Relaxed point defects in LaYO4 (Cm)

Each is one defect in a periodic cell, named by the atoms that it adds and removes. Nearby atoms may have rearranged, and its site needn't be the most stable one. Unless it was free, the lattice is the bulk crystal's, which may come from another functional.

N in place of one O atom (La9NO35Y9, charge -1), loosely relaxed in r2SCAN:
54
Lattice="5.7692 3.9813 6.3897 4.2204 -5.9719 -6.4053 4.2204 5.9719 -6.4053" pbc="T T T"
O 8.447 0.009 -10.321
Y 7.37 1.987 -9.861
O 6.424 0.003 -8.679
O 9.725 2.026 -8.689
O 5.233 -3.984 -7.76
O 5.224 -0.003 -7.779
O 8.545 1.996 -7.768
O 5.229 3.984 -7.772
La 7.536 0.006 -6.406
La 10.906 1.938 -6.444
La 7.545 3.973 -6.396
La 4.235 5.973 -6.391
O 6.481 -1.983 -5.738
O 9.77 0.004 -5.707
O 6.467 1.982 -5.744
O 9.813 3.99 -5.746
O 6.506 5.972 -5.733
O 10.929 5.971 -3.98
O 4.219 -1.993 -3.931
O 7.531 0 -3.921
O 4.187 1.98 -3.945
O 10.885 1.986 -3.931
O 7.538 3.951 -3.943
Y 6.452 -1.988 -3.46
Y 3.117 -0.003 -3.457
Y 9.783 0.003 -3.457
Y 6.421 1.986 -3.476
Y 3.128 3.983 -3.451
Y 9.775 4.008 -3.47
Y 6.505 5.972 -3.382
O 2.203 -1.991 -2.272
O 8.869 -1.991 -2.275
O 5.521 -0.002 -2.278
O 2.205 1.986 -2.263
O 8.861 1.993 -2.288
O 5.494 3.946 -2.292
O 8.838 5.972 -2.334
O 7.668 -1.993 -1.377
O 4.329 -0.006 -1.368
O 7.659 1.99 -1.39
O 4.319 3.978 -1.363
N 7.692 5.97 -1.335
La 9.905 5.969 -0.08
La 6.662 -0.009 -0.019
La 3.334 1.989 0.003
La 9.981 1.989 -0.025
La 6.671 4.034 -0.045
O 8.939 -0.002 0.65
O 5.598 1.974 0.658
O 8.936 3.949 0.677
O 8.954 7.996 0.684
O 3.325 2.02 2.46
O 6.659 3.989 2.476
Y 5.561 1.962 2.939

N in place of one O atom (La9NO35Y9, charge +1, atomic moments summing to 1.5 μB), loosely relaxed in r2SCAN:
54
Lattice="5.7692 3.9813 6.3897 4.2204 -5.9719 -6.4053 4.2204 5.9719 -6.4053" pbc="T T T"
O 8.373 -0.015 -10.376
Y 7.335 2 -9.868
O 6.39 0.012 -8.671
O 9.761 1.948 -8.699
O 5.222 -3.978 -7.784
O 8.568 1.979 -7.791
O 5.21 3.927 -7.773
O 5.211 0.05 -7.748
La 4.225 -1.982 -6.404
La 7.563 -0.014 -6.41
La 10.84 2.007 -6.404
La 7.571 4.001 -6.438
La 4.34 1.995 -6.254
O 6.433 5.964 -5.784
O 6.498 -2.004 -5.736
O 9.828 -0.005 -5.741
O 6.573 2.014 -5.678
O 9.828 3.98 -5.748
O 10.872 1.996 -3.95
O 10.87 5.977 -3.955
O 4.218 -1.987 -3.937
O 7.561 -0.009 -3.932
O 4.277 2.003 -3.893
O 7.592 4.062 -3.921
Y 6.333 5.97 -3.568
Y 6.461 -2.001 -3.463
Y 9.784 -0.007 -3.463
Y 9.844 3.96 -3.484
Y 3.14 -0.006 -3.442
Y 6.531 2.004 -3.41
Y 3.111 3.974 -3.446
O 2.183 -2.002 -2.271
O 8.842 -2.008 -2.314
O 5.544 -0.001 -2.285
O 2.192 1.99 -2.287
O 8.861 2.001 -2.291
O 5.56 4.029 -2.273
N 8.711 5.985 -2.166
O 7.665 -2.012 -1.388
O 4.352 0.003 -1.377
O 4.353 3.992 -1.385
O 7.675 5.971 -1.423
O 7.695 2.013 -1.349
La 9.945 -2.004 -0.064
La 6.66 0.009 -0.031
La 3.322 1.984 -0.031
La 6.638 3.955 0.017
O 8.921 0.01 0.644
O 8.894 7.915 0.649
O 5.592 1.999 0.657
O 8.922 4.02 0.665
O 3.347 1.922 2.465
O 6.661 3.967 2.46
Y 5.608 2.015 2.912

N in place of one O atom (La9NO35Y9, charge +3), loosely relaxed in r2SCAN:
54
Lattice="5.7692 3.9813 6.3897 4.2204 -5.9719 -6.4053 4.2204 5.9719 -6.4053" pbc="T T T"
O 8.245 -0.082 -10.425
Y 7.336 1.973 -9.87
O 9.83 1.896 -8.851
O 6.352 -0.026 -8.688
O 8.658 1.97 -7.908
O 5.215 -4.005 -7.832
O 5.18 0.027 -7.756
O 5.323 4.031 -7.699
La 4.222 -1.996 -6.408
La 7.534 -0.047 -6.437
La 10.801 2.012 -6.438
La 7.579 4.048 -6.403
La 4.346 2.004 -6.347
O 9.796 -0.023 -5.805
O 6.602 2.03 -5.758
O 9.845 3.999 -5.755
O 6.419 6.046 -5.674
O 6.547 -2.127 -5.604
O 7.518 0.026 -3.971
O 10.823 1.946 -4.007
O 4.288 2.026 -3.985
O 4.185 -1.937 -3.943
O 7.598 4.047 -3.893
O 10.857 5.987 -3.868
Y 9.744 -0.015 -3.505
Y 3.2 0.076 -3.512
Y 6.543 2.014 -3.46
Y 3.028 3.923 -3.522
Y 9.863 3.882 -3.498
Y 6.105 5.727 -3.52
Y 6.346 -1.803 -3.395
O 7.98 7.193 -3.322
O 8.769 -2.094 -2.45
O 2.247 -1.948 -2.272
O 5.536 0.076 -2.281
O 2.191 1.998 -2.317
O 8.852 1.967 -2.298
O 5.507 3.919 -2.268
N 8.485 6.727 -2.252
O 7.733 5.933 -1.61
O 7.661 -2.01 -1.443
O 4.354 0.021 -1.382
O 7.689 1.995 -1.36
O 4.284 3.967 -1.431
La 3.306 1.976 -0.165
La 9.894 -1.987 -0.095
La 6.642 0.045 0.009
La 6.667 3.959 -0.017
O 8.95 4.034 0.592
O 8.858 7.896 0.559
O 8.893 0.012 0.657
O 5.537 2.041 0.735
O 6.768 4.066 2.4
Y 5.978 2.132 2.953

N in place of one O atom (La9NO35Y9, atomic moments summing to 0.8 μB), loosely relaxed in r2SCAN:
54
Lattice="5.7692 3.9813 6.3897 4.2204 -5.9719 -6.4053 4.2204 5.9719 -6.4053" pbc="T T T"
O 8.427 0.002 -10.346
Y 7.35 1.993 -9.871
O 6.413 0.004 -8.684
O 9.747 1.997 -8.694
O 5.229 -3.984 -7.777
O 5.222 0.012 -7.774
O 8.56 1.985 -7.782
O 5.223 3.966 -7.778
La 7.549 -0.006 -6.409
La 4.212 1.99 -6.388
La 10.882 1.972 -6.418
La 7.556 3.979 -6.418
O 9.829 3.97 -5.753
O 6.481 5.969 -5.761
O 6.488 -1.995 -5.742
O 9.809 0.001 -5.724
O 6.502 1.993 -5.729
O 10.891 5.97 -3.969
O 4.221 -1.994 -3.94
O 7.544 -0.007 -3.931
O 4.223 1.987 -3.938
O 10.876 1.997 -3.948
O 7.56 3.991 -3.941
Y 6.458 -1.997 -3.465
Y 3.139 -0.003 -3.455
Y 9.777 0.002 -3.458
Y 6.464 1.99 -3.457
Y 3.131 3.976 -3.456
Y 9.804 3.981 -3.48
Y 6.431 5.973 -3.479
O 2.196 -1.996 -2.28
O 8.862 -1.997 -2.293
O 5.532 -0.005 -2.283
O 2.198 1.987 -2.283
O 8.859 1.996 -2.292
O 5.528 3.975 -2.289
O 8.81 5.973 -2.246
O 7.671 -2.003 -1.383
O 4.343 -0.006 -1.37
O 7.672 2.001 -1.377
O 4.341 3.985 -1.375
N 7.735 5.967 -1.4
La 6.661 0.001 -0.021
La 3.328 1.99 -0.023
La 9.992 1.99 -0.029
La 6.657 3.996 -0.009
O 8.934 -0.002 0.641
O 5.602 1.999 0.651
O 8.932 3.971 0.664
O 8.93 7.972 0.663
O 3.337 1.983 2.453
O 6.657 3.973 2.462
Y 5.581 1.985 2.924
La 5.764 3.972 6.376

N in place of one O atom (La9NO35Y9, charge +2, atomic moments summing to 0.8 μB), loosely relaxed in r2SCAN:
54
Lattice="5.7692 3.9813 6.3897 4.2204 -5.9719 -6.4053 4.2204 5.9719 -6.4053" pbc="T T T"
O 8.305 -0.072 -10.388
Y 7.344 1.962 -9.864
O 9.757 1.914 -8.781
O 6.364 -0.035 -8.692
O 5.24 -4.002 -7.812
O 5.181 0.009 -7.773
O 8.586 1.969 -7.839
O 5.32 4.012 -7.731
La 10.857 1.971 -6.474
La 4.235 -2.013 -6.408
La 7.536 -0.046 -6.43
La 4.286 2.016 -6.404
La 7.581 3.998 -6.425
O 9.788 -0.018 -5.787
O 6.543 1.996 -5.773
O 9.859 3.97 -5.775
O 6.45 6.012 -5.704
O 6.558 -2.137 -5.613
O 7.513 0.004 -3.969
O 4.265 1.996 -4
O 10.846 1.957 -3.996
O 4.212 -1.953 -3.944
O 7.589 3.975 -3.946
O 10.846 5.964 -3.877
Y 9.763 -0.006 -3.503
Y 3.185 0.051 -3.511
Y 6.504 1.984 -3.477
Y 3.058 3.922 -3.502
Y 9.839 3.879 -3.511
Y 6.218 5.732 -3.518
Y 6.38 -1.871 -3.396
O 7.836 7.388 -3.405
O 8.825 -2.002 -2.4
O 2.24 -1.96 -2.303
O 5.543 0.032 -2.285
O 2.22 1.986 -2.296
O 8.859 1.955 -2.294
O 5.513 3.908 -2.282
N 8.32 7.096 -2.153
O 7.758 5.962 -1.641
O 7.681 -1.972 -1.433
O 4.356 -0.003 -1.387
O 7.683 1.981 -1.37
O 4.31 3.96 -1.412
La 9.93 -2.004 -0.077
La 3.333 1.951 -0.129
La 6.647 0.021 0.008
La 6.678 3.994 -0.038
O 8.954 4.01 0.592
O 8.895 7.924 0.63
O 8.908 0 0.661
O 5.569 2.04 0.697
O 6.749 4.048 2.406
Y 5.897 2.093 2.944
